Relaxed surfaces of C9Ta8Hf2N2Cu (R-3m)

Miller indices refer to the conventional cell with roughly a = 3.2 Å, c = 87.6 Å. A slab's termination, or an adsorbate's site, needn't be the most stable one. Unless it was free, the lattice is the bulk crystal's, which may come from another functional.

A (0 1 -1 23) slab (45 C, 5 Cu, 10 Hf, 10 N and 40 Ta atoms), relaxed in r2SCAN with the first 44 atoms held:
110
Lattice="3.1739 0 0 1.587 35.9939 0 0 0 25.2099" pbc="T T F"
Cu 3.174 19.391 11.025
Ta 1.587 22.246 11.957
C 3.174 23.828 11.969
Hf 1.587 25.49 12.039
C 1.587 0.589 12.139
Ta 3.174 2.161 12.144
N 3.174 20.884 12.103
C 3.174 27.137 12.098
Ta 1.587 28.699 12.096
C 3.174 30.28 12.108
Ta 1.587 31.848 12.11
C 3.174 33.432 12.124
Ta 1.587 35.011 12.134
C 1.587 3.74 12.154
Ta 3.174 5.324 12.168
C 1.587 6.892 12.17
Ta 3.174 8.473 12.182
C 1.587 10.036 12.18
Hf 3.174 11.682 12.239
N 1.587 16.288 12.175
C 1.587 13.344 12.309
Ta 3.174 14.926 12.321
Cu 1.587 17.781 13.253
Ta 3.174 20.637 14.185
C 1.587 22.219 14.197
N 1.587 19.275 14.332
Hf 3.174 23.881 14.267
C 1.587 25.527 14.326
Ta 3.174 27.09 14.325
C 1.587 28.671 14.336
Ta 3.174 30.239 14.338
Ta 1.587 0.552 14.373
C 3.174 2.131 14.383
Ta 1.587 3.715 14.396
C 3.174 5.283 14.398
Ta 1.587 6.864 14.41
C 3.174 8.426 14.408
N 3.174 14.679 14.403
C 1.587 31.822 14.352
Ta 3.174 33.402 14.362
C 1.587 34.974 14.367
Hf 1.587 10.073 14.467
C 3.174 11.735 14.537
Ta 1.587 13.317 14.55
C 3.174 27.139 7.501
C 1.587 0.661 7.612
C 1.587 3.798 7.63
C 1.587 6.93 7.648
Hf 1.587 28.812 7.609
C 3.174 30.437 7.558
C 3.174 33.541 7.593
C 1.587 10.079 7.682
C 1.587 13.207 7.686
N 3.174 24.249 7.681
Ta 1.587 25.597 7.688
Ta 3.174 2.22 7.825
Ta 3.174 5.358 7.835
Hf 3.174 14.909 7.799
C 1.588 16.51 7.842
N 1.587 19.345 7.768
Ta 1.587 31.984 7.787
Ta 1.587 35.091 7.807
Ta 3.174 8.493 7.852
Ta 3.174 11.659 7.856
Ta 3.173 18.196 8.047
Cu 1.586 20.867 8.842
Ta 3.174 23.791 9.616
C 1.587 25.48 9.726
N 1.587 22.48 9.819
C 1.587 28.787 9.834
Ta 1.587 0.642 9.921
C 3.174 2.201 9.926
Ta 1.587 3.759 9.935
C 3.174 5.34 9.932
C 3.174 8.492 9.938
C 3.174 11.63 9.921
Hf 3.174 27.188 9.854
Ta 3.174 30.352 9.862
C 1.587 31.918 9.892
Ta 3.174 33.463 9.904
C 1.587 35.053 9.902
Ta 1.587 6.932 9.958
Ta 1.587 10.05 9.988
Hf 1.587 13.296 10.043
C 3.174 14.923 10.017
N 3.175 17.876 9.98
Ta 1.587 16.441 10.087
Cu 3.175 16.219 15.537
Ta 1.588 18.982 16.277
C 3.173 20.614 16.447
Hf 1.587 22.246 16.445
Ta 1.587 25.489 16.422
Ta 1.587 28.659 16.428
Ta 3.174 2.1 16.482
Ta 3.174 5.225 16.496
Ta 1.587 31.81 16.454
Ta 1.587 34.957 16.465
Ta 3.174 11.621 16.602
N 3.175 17.774 16.557
C 3.174 23.93 16.591
C 3.174 27.073 16.61
C 3.174 30.23 16.633
C 1.587 0.529 16.672
C 1.587 3.66 16.691
C 1.587 6.779 16.71
Hf 3.174 8.409 16.654
N 1.587 13.018 16.695
C 3.174 33.375 16.657
C 1.587 10.096 16.798
Cu 1.588 14.89 16.891
